Relaxed surfaces of Se48Ti24Cu3ZnI (Pm)

Miller indices refer to the conventional cell with roughly a = 6.2 Å, b = 10.7 Å, c = 28.4 Å, beta = 94.2°. A slab's termination, or an adsorbate's site, needn't be the most stable one. Unless it was free, the lattice is the bulk crystal's, which may come from another functional.

A (001) slab (3 Cu, 1 I, 48 Se, 24 Ti and 1 Zn atoms), relaxed in r2SCAN+rVV10 with the first 51 atoms held:
77
Lattice="6.1546 0 0 0 10.6473 0 0 0 39.8044" pbc="T T F"
Cu 1.012 5.324 11.91
Se 0.02 0 13.439
Se 3.09 1.762 13.424
Se 6.134 3.517 13.421
Se 3.087 5.324 13.406
Se 6.134 7.131 13.421
Se 3.09 8.885 13.424
Ti 4.143 0 14.945
Ti 1.077 1.774 14.944
Ti 1.077 8.873 14.944
Ti 4.057 3.551 14.953
Ti 0.991 5.324 14.953
Ti 4.057 7.097 14.953
Se 2.045 0 16.493
Se 5.153 1.808 16.478
Se 2.044 3.562 16.475
Se 5.113 5.324 16.46
Se 2.044 7.086 16.475
Se 5.153 8.839 16.478
Cu 4.114 0 17.982
Se 0.031 0 19.471
Se 3.077 1.808 19.487
Se 0.032 3.562 19.49
Se 3.116 5.324 19.506
Se 0.032 7.086 19.49
Se 3.077 8.839 19.487
Ti 4.089 0 21.017
Ti 0.999 1.773 21.018
Ti 4.173 3.549 21.008
Ti 1.083 5.324 21.012
Ti 4.173 7.099 21.008
Ti 0.999 8.874 21.018
Se 2.056 0 22.526
Se 5.14 1.762 22.54
Se 2.095 3.515 22.546
Se 2.095 7.132 22.546
Se 5.14 8.885 22.54
Se 5.139 5.324 22.559
Cu 1.051 5.324 24.038
Se 3.131 5.324 25.536
Se 0.076 0 25.563
Se 3.142 1.77 25.563
Se 0.023 3.523 25.555
Se 0.023 7.125 25.555
Se 3.142 8.877 25.563
Ti 4.231 0 27.037
Ti 1.134 1.8 27.063
Ti 4.094 3.588 27.084
Ti 1.022 5.324 27.094
Ti 4.094 7.059 27.084
Ti 1.134 8.847 27.063
Se 6.132 0 7.341
Se 3.058 1.78 7.355
Se 6.15 3.554 7.351
Se 3.076 5.324 7.365
Se 6.15 7.093 7.351
Se 3.058 8.867 7.355
Ti 4.071 0 8.87
Ti 0.989 1.755 8.869
Ti 4.117 3.529 8.866
Ti 1.037 5.324 8.866
Ti 4.117 7.118 8.866
Ti 0.989 8.892 8.869
Se 2.029 0 10.394
Se 5.114 1.766 10.397
Se 2.055 3.521 10.406
Se 5.105 5.324 10.406
Se 2.055 7.126 10.406
Se 5.114 8.881 10.397
Se 2.139 0 28.629
Se 5.19 1.795 28.618
Se 2.083 3.562 28.619
Se 5.15 5.324 28.614
Se 2.083 7.086 28.619
Se 5.19 8.853 28.618
Zn 0.068 0 30.072
I 0.056 0 32.491
